Relaxed structures: Pnma FeB(110) on P-4m2 AlInAs2(100) [zincblende (110)]

1 cell of FeB(110) on 1 of AlInAs2(100), with [001] along [010]; the film is strained by +1.8% and −4.9% in the plane and +1.7% along its normal. The learned potential PET-MAD placed the film on the substrate, for up to three pairs of terminations. DFT then relaxed up to 6 Å on each side of the interface, with the rest of the substrate held and the rest of the film rigid, and the same atoms of each slab alone.

The interface (6 Al, 12 As, 18 B, 18 Fe and 6 In atoms), relaxed in r2SCAN+rVV10:
60
Lattice="4.1398 0 0 0 5.8982 0 0 0 50.4" pbc="T T F"
As 2.068 4.077 7.596
In 4.138 5.458 8.251
As 0.001 1.599 9.842
Al 2.072 2.947 9.778
As 2.074 4.267 11.9
In 0.004 5.884 11.938
As 0 1.601 13.983
Al 2.07 2.949 13.983
In 0 0 16.053
As 2.07 4.297 16.053
As 0 1.601 18.123
Al 2.07 2.949 18.123
In 0 0 20.193
As 2.07 4.297 20.193
As 0 1.601 22.263
Al 2.07 2.949 22.263
In 0 0 24.333
As 2.07 4.297 24.333
As 0.008 1.612 26.401
Al 2.078 2.94 26.369
As 2.067 4.364 28.374
In 4.119 0.033 28.494
As 0.229 2.131 30.204
Al 2.272 3.875 30.787
Fe 3.41 0.249 31.575
B 1.365 5.552 31.797
B 3.346 2.275 31.989
Fe 1.363 1.661 32.38
Fe 0.343 3.945 32.741
B 2.456 3.3 33.055
B 0.422 0.001 33.276
Fe 2.423 5.289 33.695
Fe 3.418 1.633 34.041
B 1.317 1.013 34.405
B 3.39 3.623 34.552
Fe 1.358 2.988 34.92
Fe 0.333 5.261 35.318
B 2.441 4.619 35.695
B 0.362 1.351 35.879
Fe 2.402 0.698 36.246
Fe 3.419 3.009 36.601
B 1.331 2.35 36.976
B 3.4 4.971 37.163
Fe 1.349 4.313 37.538
Fe 0.364 0.711 37.91
B 2.452 0.052 38.285
B 0.382 2.673 38.472
Fe 2.434 2.015 38.847
Fe 3.419 4.311 39.219
B 1.331 3.652 39.594
B 3.4 0.375 39.781
Fe 1.349 5.615 40.156
Fe 0.364 2.013 40.528
B 2.452 1.355 40.904
B 0.382 3.976 41.091
Fe 2.434 3.317 41.466
Fe 3.419 5.613 41.838
B 1.331 4.955 42.213
B 3.4 1.678 42.4
Fe 1.349 1.019 42.775

The strained slab of Pnma FeB(110) alone (18 B and 18 Fe atoms), relaxed in r2SCAN+rVV10:
36
Lattice="4.1398 0 0 0 5.8982 0 0 0 25.6" pbc="T T F"
Fe 3.368 0.236 7.357
B 1.281 5.487 7.566
B 3.455 2.227 7.7
Fe 1.372 1.586 8.114
Fe 0.361 3.864 8.52
B 2.451 3.318 8.572
B 0.376 5.84 9.048
Fe 2.399 5.236 9.385
Fe 3.403 1.599 9.796
B 1.31 0.966 10.139
B 3.358 3.585 10.264
Fe 1.355 2.952 10.653
Fe 0.316 5.207 11.058
B 2.429 4.574 11.418
B 0.365 1.302 11.609
Fe 2.394 0.655 11.983
Fe 3.405 2.955 12.331
B 1.317 2.297 12.707
B 3.387 4.918 12.893
Fe 1.336 4.26 13.269
Fe 0.35 0.657 13.641
B 2.439 5.897 14.016
B 0.369 2.62 14.203
Fe 2.42 1.962 14.578
Fe 3.405 4.258 14.95
B 1.317 3.599 15.325
B 3.387 0.322 15.512
Fe 1.336 5.562 15.887
Fe 0.35 1.96 16.259
B 2.439 1.301 16.634
B 0.369 3.922 16.821
Fe 2.42 3.264 17.196
Fe 3.405 5.56 17.568
B 1.317 4.902 17.944
B 3.387 1.625 18.131
Fe 1.336 0.966 18.506

The interface (6 Al, 12 As, 18 B, 18 Fe and 6 In atoms), relaxed in r2SCAN+rVV10:
60
Lattice="4.1398 0 0 0 5.8982 0 0 0 50.4" pbc="T T F"
As 4.136 1.471 7.202
Al 2.066 2.555 7.945
In 0.002 0.035 9.434
As 2.07 4.321 9.613
As 0 1.577 11.6
Al 2.07 2.933 11.655
In 0 0 13.698
As 2.07 4.297 13.698
As 0 1.601 15.768
Al 2.07 2.949 15.768
In 0 0 17.838
As 2.07 4.297 17.838
As 0 1.601 19.907
Al 2.07 2.949 19.907
In 0 0 21.977
As 2.07 4.297 21.977
As 0 1.601 24.047
Al 2.07 2.949 24.047
In 0.019 0.009 26.143
As 2.09 4.32 26.102
As 0.037 1.636 28.208
Al 2.104 2.974 28.154
As 2.001 4.108 30.36
In 0.174 0.706 30.64
Fe 3.999 4.312 31.823
B 1.977 5.041 32.239
B 3.998 2.328 32.378
Fe 1.941 2.949 32.631
Fe 0.948 0.702 33.168
B 3.009 1.311 33.376
B 0.946 4.607 33.616
Fe 2.991 5.239 34.02
Fe 4.004 2.972 34.406
B 1.903 3.585 34.719
B 3.968 0.978 34.91
Fe 1.957 1.616 35.309
Fe 0.941 5.238 35.672
B 3.046 5.881 36.049
B 0.975 3.26 36.223
Fe 2.998 3.907 36.603
Fe 4.017 1.605 36.958
B 1.929 2.263 37.333
B 3.998 5.54 37.52
Fe 1.947 0.301 37.895
Fe 0.962 3.903 38.267
B 3.05 4.561 38.643
B 0.98 1.94 38.829
Fe 3.032 2.599 39.205
Fe 4.017 0.302 39.577
B 1.929 0.961 39.952
B 3.998 4.238 40.139
Fe 1.947 4.896 40.514
Fe 0.962 2.6 40.886
B 3.05 3.259 41.261
B 0.98 0.638 41.448
Fe 3.032 1.296 41.823
Fe 4.017 4.898 42.195
B 1.929 5.557 42.571
B 3.998 2.936 42.757
Fe 1.947 3.594 43.133

The slab of P-4m2 AlInAs2(100) [zincblende (110)] alone (6 Al, 12 As and 6 In atoms), relaxed in r2SCAN+rVV10:
24
Lattice="4.1398 0 0 0 5.8982 0 0 0 38.4" pbc="T T F"
As 4.136 1.471 7.583
Al 2.066 2.555 8.326
In 0.002 0.035 9.814
As 2.07 4.321 9.993
As 0 1.577 11.98
Al 2.07 2.933 12.035
In 0 0 14.078
As 2.07 4.297 14.078
As 0 1.601 16.148
Al 2.07 2.949 16.148
In 0 0 18.218
As 2.07 4.297 18.218
As 0 1.601 20.288
Al 2.07 2.949 20.288
In 0 0 22.358
As 2.07 4.297 22.358
As 0 1.601 24.427
Al 2.07 2.949 24.427
As 2.072 4.264 26.512
In 0.003 5.88 26.469
As 4.135 1.591 28.57
Al 2.064 2.941 28.634
In 4.132 5.446 30.149
As 2.063 4.069 30.817

The interface (6 Al, 12 As, 18 B, 18 Fe and 6 In atoms), relaxed in r2SCAN+rVV10:
60
Lattice="4.1398 0 0 0 5.8982 0 0 0 50.4" pbc="T T F"
As 4.136 1.471 7.189
Al 2.066 2.555 7.932
In 0.002 0.035 9.421
As 2.07 4.321 9.599
As 0 1.577 11.586
Al 2.07 2.933 11.641
In 0 0 13.684
As 2.07 4.297 13.684
As 0 1.601 15.754
Al 2.07 2.949 15.754
In 0 0 17.824
As 2.07 4.297 17.824
As 0 1.601 19.894
Al 2.07 2.949 19.894
In 0 0 21.964
As 2.07 4.297 21.964
As 0 1.601 24.034
Al 2.07 2.949 24.034
As 2.056 4.356 26.064
In 4.125 0.041 26.164
Al 2.085 3.02 28.107
As 0.006 1.685 28.237
As 2.241 4.347 30.17
In 3.945 1.162 30.805
B 3.601 4.668 31.581
Fe 1.342 5.324 32.08
Fe 2.472 3.038 32.384
B 0.36 3.627 32.635
B 2.421 1.068 32.883
Fe 0.413 1.689 33.306
Fe 3.501 5.321 33.671
B 1.478 0.072 34.008
B 3.541 3.313 34.161
Fe 1.423 3.971 34.533
Fe 2.468 1.696 34.935
B 0.365 2.329 35.297
B 2.408 5.608 35.492
Fe 0.384 0.343 35.851
Fe 3.499 3.963 36.206
B 1.467 4.602 36.599
B 3.549 1.973 36.768
Fe 1.461 2.632 37.143
Fe 2.446 0.336 37.515
B 0.357 0.994 37.89
B 2.427 4.271 38.077
Fe 0.376 4.93 38.452
Fe 3.53 2.634 38.824
B 1.479 3.292 39.2
B 3.549 0.671 39.386
Fe 1.461 1.329 39.762
Fe 2.446 4.932 40.134
B 0.357 5.59 40.509
B 2.427 2.969 40.696
Fe 0.376 3.627 41.071
Fe 3.53 1.331 41.443
B 1.479 1.99 41.818
B 3.549 5.267 42.005
Fe 1.461 0.027 42.38
Fe 2.446 3.629 42.752
B 0.357 4.288 43.127

The strained slab of Pnma FeB(110) alone (18 B and 18 Fe atoms), relaxed in r2SCAN+rVV10:
36
Lattice="4.1398 0 0 0 5.8982 0 0 0 25.6" pbc="T T F"
B 3.403 4.8 7.185
Fe 1.397 5.365 7.542
B 0.316 3.682 7.938
Fe 2.403 3.152 7.973
B 2.461 1.142 8.286
Fe 0.392 1.757 8.729
Fe 3.536 5.426 9.167
B 1.49 0.172 9.47
B 3.573 3.404 9.628
Fe 1.419 4.062 10.018
Fe 2.462 1.789 10.412
B 0.367 2.415 10.759
B 2.413 5.703 10.956
Fe 0.393 0.439 11.332
Fe 3.502 4.059 11.686
B 1.474 4.696 12.068
B 3.547 2.07 12.239
Fe 1.459 2.728 12.614
Fe 2.444 0.432 12.986
B 0.356 1.091 13.361
B 2.425 4.368 13.548
Fe 0.374 5.026 13.923
Fe 3.529 2.73 14.295
B 1.477 3.389 14.671
B 3.547 0.767 14.857
Fe 1.459 1.426 15.232
Fe 2.444 5.028 15.604
B 0.356 5.687 15.98
B 2.425 3.065 16.167
Fe 0.374 3.724 16.542
Fe 3.529 1.428 16.914
B 1.477 2.086 17.289
B 3.547 5.363 17.476
Fe 1.459 0.124 17.851
Fe 2.444 3.726 18.223
B 0.356 4.384 18.598
